Relaxed structures: Ni3Sn2 with Au on 6 of 12 Ni sites and Al on 3 of 8 Sn sites

The cell and atoms relaxed within their starting symmetry. The learned potential PET-MAD chose the sites of any additives.

The crystal (Al3Au6Ni6Sn5), relaxed in r2SCAN:
{"group": "Pm", "cell": {"a": 7.3, "b": 5.441, "c": 8.407, "beta": 90.99}, "sites": [["Al", "1a", 0.0772, 0, 0.8816], ["Al", "1b", 0.4133, 0.5, 0.873], ["Al", "1b", 0.9157, 0.5, 0.1351], ["Au", "2c", 0.238, 0.2519, 0.6442], ["Au", "2c", 0.2403, 0.2533, 0.1041], ["Au", "2c", 0.7599, 0.2507, 0.8869], ["Ni", "1a", 0.4218, 0, 0.8739], ["Ni", "1a", 0.909, 0, 0.6308], ["Ni", "1b", 0.1027, 0.5, 0.3684], ["Ni", "1b", 0.5906, 0.5, 0.1249], ["Ni", "2c", 0.759, 0.2594, 0.3707], ["Sn", "1a", 0.0558, 0, 0.3538], ["Sn", "1a", 0.5722, 0, 0.5837], ["Sn", "1a", 0.6052, 0, 0.1501], ["Sn", "1b", 0.4527, 0.5, 0.3987], ["Sn", "1b", 0.8891, 0.5, 0.6145]]}
